Relaxed structures from a DFT study of these cases:
- a Ga vacancy with added 2 H near the interface of amorphous HfO2 on amorphous InGa3Zn2O8
- a Ga vacancy near the interface of amorphous HfO2 on amorphous InGa3Zn2O8

They can include metastable forms and reference structures, such as a clean host or a free molecule. Learned potentials proposed many of the starting structures, and made any amorphous part.

A periodic cell (Ga29H2Hf40In10O160Zn20, charge -1), relaxed in r2SCAN:
261
Lattice="11 0 0 0 11 0 0 0 25.96" pbc="T T T"
O 6.35 8.438 0.078
O 1.222 1.286 0.236
Ga 1.874 9.267 0.467
Ga 0.836 4.406 0.636
O 4.505 5.811 0.584
O 4.319 10.973 0.637
O 0.624 7.925 0.764
In 9.305 2.496 0.932
O 3.531 8.441 0.85
Zn 4.702 1.909 1.004
O 10.373 5.672 0.964
O 7.797 10.043 1.433
In 9.894 9.822 1.725
O 1.973 5.439 1.756
O 7.154 5.75 1.801
Zn 7.11 7.934 1.836
Zn 7.104 0.779 1.918
O 1.142 10.242 1.869
Ga 1.2 1.273 2.067
O 6.241 2.476 2.081
Ga 4.499 9.719 2.071
O 10.176 0.955 2.155
O 0.712 3.224 2.244
Ga 0.635 6.696 2.234
O 9.069 7.678 2.213
O 3.152 1.949 2.293
In 3.614 6.69 2.344
Ga 8.944 5.607 2.501
O 8.918 3.715 2.558
Zn 2.776 3.771 2.75
Zn 6.095 4.301 2.708
O 5.273 8.012 2.841
O 1.843 7.731 3.125
O 5.682 10.907 3.093
O 4.331 4.888 3.409
O 3.341 10.023 3.486
O 10.662 5.799 3.555
Ga 1.544 9.508 3.624
Zn 3.977 0.878 3.692
O 10.373 9.561 3.848
Ga 0.251 4.079 3.892
O 1.231 0.788 4.036
O 8.142 0.875 4.033
Zn 8.112 2.819 4.048
O 8.249 5.984 4.291
In 10.163 0.661 4.406
In 9.143 7.878 4.406
O 7.211 8.806 4.53
Ga 6.893 10.597 4.458
O 1.99 4.147 4.599
Ga 5.504 7.88 4.702
O 6.577 3.709 4.795
O 10.182 2.905 4.923
O 3.593 6.932 4.949
Ga 3.499 5.101 5.143
O 1.586 9.27 5.498
O 3.996 1.295 5.598
Ga 7.254 5.225 5.604
O 6.058 6.566 5.856
In 1.857 0.979 6.003
Zn 5.251 2.795 6.034
O 6.375 0.084 6.105
Ga 2.903 8.18 6.113
O 4.691 8.893 6.231
O 9.782 7.827 6.368
O 10.707 0.218 6.533
Ga 10.553 3.298 6.735
O 4.19 4.39 6.691
Zn 0.037 9.24 6.682
O 10.841 5.086 6.815
Ga 4.621 10.755 6.759
O 1.202 2.551 7.165
O 8.167 4.994 7.204
O 2.83 10.736 7.345
Zn 5.943 7.623 7.446
O 6.412 2.395 7.477
Ga 9.376 6.388 7.463
O 9.357 2.341 7.747
O 2.225 7.515 7.692
Ga 7.011 0.613 7.818
Zn 1.17 5.829 7.93
O 8.436 10.391 8.104
Ga 9.913 0.601 8.257
O 7.677 7.482 8.394
O 5.385 10.88 8.462
Ga 4.38 4.665 8.571
O 0.472 9.613 8.649
O 4.753 6.697 8.71
In 7.792 3.476 8.754
Zn 1.911 2.438 8.874
O 10.556 6.579 8.87
Ga 2.251 10.193 8.976
O 3.772 2.959 9.146
Zn 5.297 1.8 9.314
Ga 8.007 9.073 9.335
O 6.07 4.552 9.428
O 2.575 5.505 9.378
Ga 3.131 7.399 9.381
O 7.263 1.453 9.569
Ga 0.014 8.117 9.638
O 3.6 9.177 9.708
O 2.029 0.698 9.97
O 9.924 0.697 10.093
In 6.398 6.556 10.132
O 6.495 8.898 10.342
O 1.328 3.092 10.615
O 8.844 3.26 10.639
O 1.545 7.847 10.639
O 9.421 8.579 10.566
Ga 5.036 10.055 10.656
O 4.877 0.877 10.984
Ga 1.948 4.844 11.024
Zn 0.534 0.506 11.144
Ga 8.257 1.325 11.101
O 8.125 5.938 11.116
In 3.248 2.053 11.366
H 10.472 9.412 11.532
O 0.305 5.344 11.656
O 5.006 6.808 11.724
In 10.541 3.325 11.796
O 3.497 4.128 11.764
Ga 8.842 7.365 11.914
Zn 7.858 4.189 12.191
O 0.177 9.736 12.15
O 8.036 10.863 12.286
O 4.757 9.601 12.445
Ga 1.354 8.123 12.476
O 7.455 2.246 12.586
Ga 4.651 5.255 12.571
O 10.742 1.407 12.703
O 2.523 0.89 12.935
O 2.205 6.497 12.991
Zn 5.866 8.161 13.031
O 6.222 4.519 13.093
O 10.505 7.38 13.059
Zn 9.732 10.742 13.212
O 7.777 7.801 13.309
O 1.17 3.583 13.476
O 9.509 4.372 13.54
Zn 3.506 10.292 13.639
Hf 0.423 5.391 13.769
H 10.258 7.935 13.816
Hf 7.11 0.919 14.027
O 2.036 8.751 14.118
Hf 1.245 1.728 14.251
O 4.225 5.288 14.467
O 5.328 2.095 14.693
Zn 8.271 6.72 14.809
Hf 3.204 7.032 14.794
O 8.607 10.722 14.823
O 4.994 8.004 14.86
Hf 5.721 4.058 15.015
O 0.351 0.009 15.178
O 5.861 10.677 15.321
O 8.034 2.235 15.352
O 10.619 2.41 15.391
O 1.666 5.722 15.379
O 7.336 5.159 15.537
O 10.102 5.894 15.457
O 3.129 10.657 15.519
O 2.599 2.363 15.651
Hf 9.22 3.965 15.71
Hf 9.596 0.86 16.117
Hf 4.464 1.01 16.187
Hf 1.423 9.592 16.188
O 7.798 7.86 16.269
Hf 6.06 8.938 16.463
O 2.618 7.802 16.617
O 10.884 8.131 16.643
O 5.427 4.023 17.024
O 0.015 4.111 17.047
Hf 0.645 6.263 17.045
Hf 1.842 3.117 17.343
O 5.361 7.235 17.532
O 10.088 10.418 17.518
O 5.887 1.25 17.633
O 8.474 4.367 17.576
Hf 6.822 5.711 17.768
Hf 9.074 8.55 17.759
O 9.352 1.866 17.911
O 4.853 9.779 17.945
O 7.44 9.797 17.88
O 2.082 10.187 17.905
O 3.476 1.986 17.999
O 2.223 4.987 18.023
O 0.924 1.779 18.517
Hf 3.601 8.144 18.459
O 8.181 6.905 18.709
Hf 5.301 2.924 18.805
O 10.692 5.811 18.847
Hf 9.979 3.679 18.856
O 1.587 7.588 18.983
Hf 6.391 0.013 19.271
Hf 10.047 0.465 19.255
Hf 2.656 0.521 19.376
O 6.037 4.875 19.38
O 10.085 8.482 19.538
O 6.912 2.146 19.808
O 3.785 6.578 19.754
Hf 1.726 5.702 19.933
O 4.621 0.951 20.024
O 3.189 9.496 20.1
O 0.709 3.919 20.197
O 8.774 4.558 20.182
O 0.74 10.849 20.213
O 8.351 10.834 20.154
O 4.21 3.485 20.431
Hf 9.421 6.511 20.429
O 9.785 2.146 20.479
Hf 0.912 8.816 20.555
O 6.134 9.765 20.967
O 2.338 1.701 21.094
Hf 4.711 5.362 21.207
O 0.36 6.803 21.245
Hf 7.638 3.275 21.329
O 8.055 7.696 21.332
Hf 0.511 2.346 21.502
O 2.594 5.55 21.737
Hf 8.104 9.628 21.847
Hf 4.334 9.044 21.866
O 10.284 9.467 21.931
Hf 4.199 2.043 21.995
O 6.616 4.897 21.961
O 5.311 7.193 22.057
O 2.253 8.408 22.133
O 9.094 5.643 22.429
O 6.205 2.135 22.481
O 4.144 10.966 22.48
O 4.236 4.027 22.908
O 8.603 2.86 23.046
O 0.385 3.535 23.049
Hf 7.276 6.642 22.964
Hf 1.584 6.71 23.1
O 0.443 0.935 23.182
O 8.716 10.739 23.508
O 7.319 8.649 23.573
Hf 10.714 10.128 23.749
O 3.214 1.745 23.943
O 0.273 8.153 23.946
Hf 9.636 4.421 23.978
O 4.351 8.964 23.974
O 3.149 6.429 24.319
Hf 7.004 2.162 24.407
O 0.234 5.748 24.424
O 5.879 5.946 24.455
Hf 3.898 10.87 24.536
O 6.056 0.27 24.59
Hf 1.329 2.225 24.568
Hf 4.096 4.535 24.823
O 8.528 6.315 24.773
O 1.934 10.118 24.818
Hf 7.542 10.006 25.209
O 8.094 3.747 25.348
Hf 4.736 7.478 25.287
O 5.372 3.001 25.366
Hf 10.227 7.244 25.408
O 10.677 3.304 25.532
O 2.303 3.871 25.475
O 9.641 9.369 25.528
O 8.111 1.109 25.825
Zn 7.096 5.33 25.91

A periodic cell (Ga29H2Hf40In10O160Zn20, charge +2, net moment 1 μB), relaxed in HSE06:
261
Lattice="11 0 0 0 11 0 0 0 25.96" pbc="T T T"
O 8.302 1.447 0.038
O 6.354 8.374 -0.002
Ga 0.906 4.935 0.127
O 0.777 1.453 0.478
Ga 1.923 9.422 0.614
O 4.608 5.745 0.727
O 4.533 10.959 0.706
Zn 5.018 1.871 0.866
O 10.388 5.941 0.924
O 3.489 8.428 0.866
O 0.403 8.34 0.971
In 9.891 2.49 1.11
O 7.941 9.879 1.255
O 1.929 5.762 1.502
Zn 7.592 0.741 1.733
O 7.325 5.877 1.702
Zn 7.206 7.974 1.755
O 3.401 2.112 2.037
Zn 2.82 3.994 1.975
Zn 5.811 4.668 2.028
In 9.953 9.75 1.96
O 1.348 10.476 2.048
Ga 1.662 1.401 2.157
Ga 4.792 9.96 2.241
Ga 0.637 6.917 2.275
O 9.577 0.854 2.448
O 6.173 2.768 2.41
O 0.959 3.245 2.446
In 3.625 6.888 2.448
O 9.038 3.764 2.54
O 9.102 7.755 2.471
Ga 9.042 5.665 2.576
O 5.428 8.198 2.844
O 6.128 0.206 2.984
O 4.171 4.885 3.183
O 1.907 7.956 3.182
Zn 4.759 1.772 3.514
O 10.78 5.868 3.529
O 3.712 10.357 3.639
Zn 7.721 3.019 3.727
Ga 1.953 9.819 3.729
Ga 0.463 4.221 3.943
O 1.384 0.946 4.047
O 10.263 9.715 4.12
O 8.346 6.012 4.377
In 10.264 0.886 4.474
In 9.03 7.994 4.579
Ga 6.926 10.841 4.601
O 3.877 6.868 4.732
Ga 5.625 7.94 4.732
O 7.19 9.064 4.795
O 8.192 1.196 4.916
O 4.021 2.717 5.03
O 10.497 3.053 5.005
Ga 3.71 4.868 4.994
O 1.893 4.567 5.127
O 7.008 3.624 5.437
O 1.822 9.361 5.53
In 2.223 1.88 5.674
Ga 7.502 5.343 5.832
O 5.913 0.663 5.912
O 6.249 6.668 5.913
Ga 2.954 7.998 5.852
O 4.68 8.86 6.221
Zn 0.058 9.392 6.298
O 10.958 0.395 6.437
Zn 5.351 3.113 6.425
O 9.867 7.901 6.463
Ga 7.656 1.599 6.729
Ga 10.565 3.457 6.795
Ga 4.714 10.608 6.843
O 4.175 4.663 6.861
O 3.083 0.471 7.006
Zn 1.818 5.186 7.149
O 1.301 2.861 7.237
O 2.205 7.135 7.246
O 10.884 5.143 7.391
O 9.22 2.463 7.541
Zn 5.838 7.596 7.519
O 8.251 5.441 7.55
O 8.299 10.96 7.577
Ga 9.753 6.573 7.714
O 6.57 2.551 7.916
Ga 9.992 0.615 7.96
Ga 2.069 10.636 8.327
O 0.366 9.892 8.504
O 5.557 10.711 8.473
O 7.234 8.205 8.71
Ga 4.397 4.806 8.794
O 3.266 9.312 8.815
Ga 7.265 10.02 8.838
Zn 2.129 2.539 8.884
O 4.703 6.863 8.903
Ga 2.953 7.362 8.925
Zn 5.391 1.573 9.118
In 7.806 4.029 9.108
O 4.023 2.948 9.237
O 2.573 5.32 9.176
O 10.177 7.334 9.346
O 10.366 1.276 9.629
H 10.032 2.184 9.635
O 6.022 4.881 9.626
O 2.235 0.718 9.779
Ga 0.377 8.63 9.842
In 6.496 6.948 10.306
O 1.842 7.627 10.345
Ga 4.016 10.03 10.374
O 7.736 10.961 10.351
O 1.473 3.11 10.629
O 8.457 2.909 10.728
O 8.249 5.61 10.767
O 4.833 0.779 10.873
Ga 1.918 4.883 10.89
O 5.582 9.139 10.9
Zn 0.84 1.241 11.147
In 9.824 6.76 11.35
Ga 8.726 1.227 11.402
In 3.492 2.384 11.364
O 8.277 8.35 11.57
Ga 6.338 10.758 11.629
O 3.54 4.426 11.728
O 0.099 8.727 11.733
O 2.931 9.672 11.821
O 0.588 5.675 11.902
Zn 7.852 4.141 12.219
O 10.312 0.776 12.262
O 5.945 6.683 12.255
Ga 1.956 8.183 12.273
O 8.292 9.263 12.488
O 7.342 1.012 12.655
O 2.324 1.263 12.702
Ga 4.821 5.315 12.703
O 3.31 6.995 12.801
Zn 5.22 8.353 12.933
O 6.097 3.94 13.034
Zn 10.234 9.996 13.001
O 5.391 10.394 13.22
Zn 3.457 10.719 13.342
O 9.802 6.942 13.512
O 0.921 3.301 13.629
O 9.197 4.252 13.668
Hf 0.121 5.011 13.802
H 10.386 7.623 13.867
O 1.704 8.361 14.251
Hf 1.087 1.501 14.363
Hf 6.491 0.668 14.505
O 4.334 5.183 14.558
Hf 3.276 6.923 14.838
O 10.951 10.526 14.82
Zn 8.424 6.462 14.864
O 5.034 7.972 14.886
O 4.819 1.904 14.958
O 2.555 10.839 15.037
Hf 5.722 3.767 15.093
O 1.548 5.702 15.128
O 7.975 10.538 15.134
O 10.189 1.963 15.202
O 7.408 2.393 15.254
O 7.253 5.075 15.606
Hf 8.985 3.616 15.715
O 10.032 5.452 15.653
O 5.323 10.47 15.763
O 2.167 2.156 15.918
Hf 9.441 0.358 16.101
O 7.933 7.791 16.12
Hf 1.361 9.374 16.051
Hf 3.913 0.747 16.444
Hf 6.16 8.759 16.486
O 10.913 7.838 16.626
O 2.727 7.851 16.639
Hf 0.549 5.927 16.917
O 10.965 3.717 17.07
O 5.429 3.922 17.123
O 5.433 7.032 17.441
O 10.482 10.175 17.404
O 8.384 4.068 17.637
O 2.575 10.424 17.559
O 5.702 1.064 17.69
Hf 1.768 2.998 17.657
Hf 9.169 8.322 17.721
O 9.317 1.537 17.801
Hf 6.792 5.49 17.763
O 7.715 9.762 17.782
O 2.168 4.977 17.905
O 3.437 1.958 18.168
O 5.196 9.4 18.258
Hf 3.729 7.963 18.467
O 8.232 6.737 18.632
O 0.893 1.516 18.659
Hf 5.324 2.759 18.834
Hf 9.904 3.451 18.837
O 10.723 5.661 18.83
O 1.695 7.559 19.059
Hf 10.154 0.271 19.184
Hf 6.448 10.858 19.212
Hf 2.713 0.359 19.46
O 6.159 4.676 19.488
O 10.128 8.353 19.534
O 3.84 6.323 19.628
O 6.97 2.021 19.799
Hf 1.756 5.633 19.872
O 0.875 3.737 20.027
O 4.654 0.854 20.107
O 3.273 9.393 20.081
O 8.421 10.718 20.105
O 0.841 10.613 20.17
O 8.901 4.427 20.262
O 9.912 1.958 20.399
Hf 9.45 6.427 20.398
O 4.245 3.378 20.47
Hf 0.954 8.663 20.588
O 6.186 9.745 20.986
O 2.368 1.55 21.187
Hf 4.75 5.268 21.179
Hf 7.567 3.245 21.28
O 0.403 6.68 21.264
O 8.07 7.641 21.282
Hf 0.583 2.292 21.481
O 2.653 5.522 21.694
Hf 8.13 9.596 21.782
Hf 4.424 9.032 21.877
Hf 4.258 1.966 22.016
O 6.639 4.886 22.008
O 5.295 7.155 21.987
O 10.299 9.373 21.951
O 2.352 8.356 22.127
O 9.138 5.683 22.439
O 6.261 2.139 22.536
O 4.247 10.943 22.576
O 8.764 2.795 22.879
O 4.263 3.959 22.904
Hf 7.264 6.655 22.92
O 0.569 3.483 23.066
Hf 1.719 6.704 23.069
O 0.47 0.951 23.265
O 7.196 8.687 23.447
O 8.695 10.775 23.438
Hf 10.697 10.141 23.7
Hf 9.738 4.363 23.796
O 0.526 8.241 24.029
O 4.327 8.919 24.02
O 3.279 1.737 24.095
Hf 7.248 2.193 24.384
O 0.349 5.804 24.45
O 3.191 6.314 24.38
O 5.866 5.959 24.472
Hf 4.039 10.856 24.601
O 6.212 0.326 24.713
Hf 1.37 2.17 24.677
O 8.559 6.688 24.697
Hf 4.256 4.483 24.765
O 8.12 3.988 24.961
Hf 7.57 9.866 25.088
O 2.058 10.409 25.055
O 9.636 9.392 25.339
O 5.592 3.044 25.403
Hf 10.273 7.403 25.366
Hf 4.685 7.466 25.362
O 10.769 3.527 25.497
O 2.431 3.849 25.584
Zn 7.349 5.538 25.781

A periodic cell (Ga29H2Hf40In10O160Zn20, charge +2, net moment 1 μB), relaxed in HSE06:
261
Lattice="11 0 0 0 11 0 0 0 25.96" pbc="T T T"
O 8.294 1.459 0.04
O 6.35 8.389 0.003
Ga 0.902 4.95 0.132
O 0.762 1.466 0.509
Ga 1.917 9.441 0.631
O 4.604 5.763 0.735
O 4.527 10.974 0.71
Zn 5.002 1.884 0.871
O 10.381 5.96 0.935
O 3.49 8.453 0.887
O 0.4 8.357 0.971
In 9.879 2.497 1.129
O 7.946 9.892 1.256
O 1.92 5.768 1.513
Zn 7.58 0.751 1.732
O 7.322 5.895 1.706
Zn 7.209 7.993 1.762
Zn 2.802 3.996 2
Zn 5.807 4.681 2.034
In 9.954 9.779 1.976
O 3.387 2.112 2.051
O 1.325 10.487 2.07
Ga 1.644 1.409 2.188
Ga 4.761 9.959 2.24
Ga 0.622 6.926 2.28
O 6.173 2.778 2.414
O 9.558 0.876 2.483
O 0.954 3.245 2.492
In 3.612 6.893 2.454
O 9.112 7.778 2.481
O 9.036 3.783 2.553
Ga 9.039 5.682 2.581
O 5.424 8.204 2.846
O 6.111 0.207 2.982
O 4.167 4.886 3.189
O 1.889 7.962 3.191
Zn 4.76 1.777 3.511
O 10.775 5.874 3.544
O 3.687 10.345 3.648
Zn 7.726 3.02 3.731
Ga 1.92 9.819 3.754
Ga 0.442 4.227 3.978
O 1.364 0.946 4.088
O 10.267 9.741 4.134
O 8.34 6.045 4.371
In 10.257 0.882 4.535
In 9.051 8.019 4.59
Ga 6.928 10.844 4.587
O 3.857 6.87 4.728
Ga 5.62 7.946 4.726
O 7.19 9.07 4.802
O 8.184 1.209 4.926
O 4.021 2.717 5.026
O 10.461 3.068 5.049
Ga 3.707 4.881 5.002
O 1.891 4.567 5.147
O 7.023 3.631 5.446
O 1.788 9.36 5.553
In 2.234 1.889 5.689
Ga 7.498 5.361 5.811
Ga 2.93 7.998 5.846
O 5.909 0.671 5.896
O 6.223 6.66 5.899
O 4.671 8.847 6.212
Zn 5.362 3.108 6.403
Zn 0.049 9.431 6.422
O 9.862 7.913 6.476
O 10.885 0.446 6.557
Ga 7.643 1.573 6.732
Ga 10.557 3.454 6.838
Ga 4.721 10.598 6.809
O 4.206 4.653 6.861
O 3.098 0.459 6.996
O 1.304 2.878 7.238
Zn 1.81 5.177 7.16
O 2.237 7.112 7.254
O 10.876 5.145 7.427
O 8.244 5.469 7.531
Zn 5.822 7.575 7.511
O 8.288 10.971 7.563
O 9.186 2.528 7.66
Ga 9.754 6.587 7.72
O 6.562 2.527 7.92
Ga 9.932 0.699 8.113
Ga 2.126 10.591 8.325
O 0.511 9.731 8.442
O 5.554 10.676 8.443
O 7.234 8.175 8.695
Ga 4.421 4.775 8.792
O 3.323 9.268 8.842
Ga 7.264 9.993 8.794
Zn 2.13 2.539 8.875
O 4.731 6.811 8.921
Ga 2.98 7.331 8.931
In 7.825 4.004 9.009
Zn 5.366 1.525 9.094
O 4.029 2.925 9.235
O 2.587 5.283 9.16
O 10.179 7.32 9.364
O 6.065 4.823 9.625
O 2.252 0.72 9.739
Ga 0.428 8.582 9.84
O 10.223 0.867 9.863
In 6.515 6.921 10.302
O 7.68 10.967 10.29
O 1.878 7.555 10.368
Ga 4.07 9.974 10.39
O 1.423 3.097 10.603
O 8.641 2.932 10.786
H 9.55 3.261 10.785
O 8.29 5.56 10.776
O 4.842 0.745 10.857
Ga 1.909 4.864 10.871
O 5.628 9.096 10.933
Zn 0.811 1.174 11.038
Ga 8.918 1.047 11.294
In 3.48 2.357 11.338
In 9.843 6.766 11.367
O 8.304 8.339 11.569
Ga 6.375 10.775 11.613
O 3.527 4.401 11.707
O 0.141 8.711 11.726
O 2.974 9.63 11.828
O 0.581 5.647 11.899
Zn 7.793 4.272 12.307
O 5.979 6.632 12.253
Ga 1.993 8.147 12.279
O 10.453 0.801 12.437
O 8.345 9.277 12.46
O 7.478 0.991 12.589
O 2.367 1.243 12.676
Ga 4.777 5.314 12.704
O 3.341 6.942 12.805
Zn 5.279 8.339 12.926
O 6.063 3.92 13.023
Zn 10.304 9.959 13.026
O 5.442 10.417 13.2
Zn 3.503 10.716 13.325
O 9.839 6.962 13.528
O 0.902 3.299 13.589
O 9.201 4.29 13.667
Hf 0.14 5.019 13.816
H 10.447 7.617 13.896
Hf 1.033 1.469 14.238
O 1.708 8.309 14.24
Hf 6.556 0.686 14.455
O 4.341 5.171 14.571
Hf 3.293 6.912 14.85
O 4.853 1.896 14.942
Zn 8.452 6.47 14.882
O 5.046 7.978 14.866
O 10.974 10.501 14.854
O 2.606 10.763 15.014
Hf 5.733 3.761 15.106
O 8.019 10.557 15.113
O 10.195 1.973 15.202
O 7.427 2.412 15.236
O 1.572 5.67 15.153
O 7.266 5.078 15.612
Hf 9.002 3.627 15.743
O 10.048 5.465 15.66
O 5.388 10.484 15.736
O 2.156 2.095 15.819
Hf 1.386 9.377 16.05
Hf 9.467 0.368 16.107
O 7.949 7.812 16.11
Hf 3.938 0.723 16.401
Hf 6.17 8.761 16.483
O 2.743 7.839 16.642
O 10.925 7.842 16.634
Hf 0.564 5.937 16.935
O 10.955 3.728 17.057
O 5.433 3.92 17.125
O 5.445 7.029 17.438
O 10.47 10.177 17.43
Hf 1.771 2.968 17.524
O 2.557 10.438 17.543
O 5.699 1.063 17.689
O 8.399 4.074 17.651
Hf 9.176 8.332 17.723
O 9.32 1.552 17.8
Hf 6.803 5.481 17.778
O 7.7 9.757 17.779
O 2.161 4.927 17.919
O 3.432 1.959 18.117
O 5.18 9.408 18.238
Hf 3.737 7.952 18.471
O 0.887 1.585 18.648
O 8.236 6.742 18.629
Hf 5.306 2.754 18.836
O 10.726 5.649 18.832
Hf 9.944 3.467 18.863
O 1.7 7.536 19.049
Hf 10.141 0.292 19.189
Hf 6.441 10.86 19.201
Hf 2.701 0.385 19.439
O 6.163 4.66 19.498
O 10.135 8.336 19.533
O 3.849 6.311 19.625
O 6.95 2.011 19.804
Hf 1.758 5.613 19.885
O 4.629 0.866 20.096
O 0.808 3.784 20.148
O 3.259 9.397 20.068
O 0.838 10.619 20.13
O 8.415 10.712 20.091
O 8.889 4.434 20.261
O 9.903 1.96 20.413
Hf 9.455 6.43 20.404
O 4.224 3.386 20.47
Hf 0.964 8.667 20.568
O 6.175 9.752 20.978
O 2.347 1.556 21.187
Hf 4.749 5.272 21.189
Hf 7.558 3.249 21.272
O 0.408 6.692 21.266
O 8.068 7.644 21.282
Hf 0.564 2.297 21.518
O 2.66 5.543 21.706
Hf 8.12 9.6 21.776
Hf 4.413 9.042 21.876
O 10.297 9.392 21.932
Hf 4.24 1.975 22.018
O 6.638 4.894 22.015
O 5.29 7.166 21.985
O 2.346 8.374 22.126
O 9.142 5.692 22.445
O 6.247 2.152 22.538
O 4.24 10.953 22.575
O 8.757 2.808 22.88
O 4.256 3.968 22.91
Hf 7.262 6.662 22.923
O 0.566 3.48 23.113
Hf 1.712 6.722 23.071
O 0.462 0.954 23.292
O 7.19 8.694 23.446
O 8.682 10.781 23.428
Hf 10.681 10.146 23.69
Hf 9.731 4.372 23.808
O 0.518 8.254 24.026
O 4.32 8.93 24.023
O 3.268 1.746 24.097
Hf 7.236 2.207 24.385
O 3.181 6.329 24.391
O 0.346 5.818 24.458
O 5.857 5.974 24.477
Hf 4.035 10.869 24.604
O 6.206 0.338 24.714
Hf 1.363 2.174 24.704
O 8.556 6.694 24.701
Hf 4.245 4.497 24.771
O 8.108 4 24.965
Hf 7.564 9.875 25.087
O 2.061 10.43 25.077
O 9.624 9.399 25.329
O 5.58 3.057 25.41
Hf 10.269 7.419 25.37
Hf 4.68 7.479 25.37
O 10.758 3.543 25.523
O 2.427 3.856 25.6
Zn 7.341 5.552 25.786
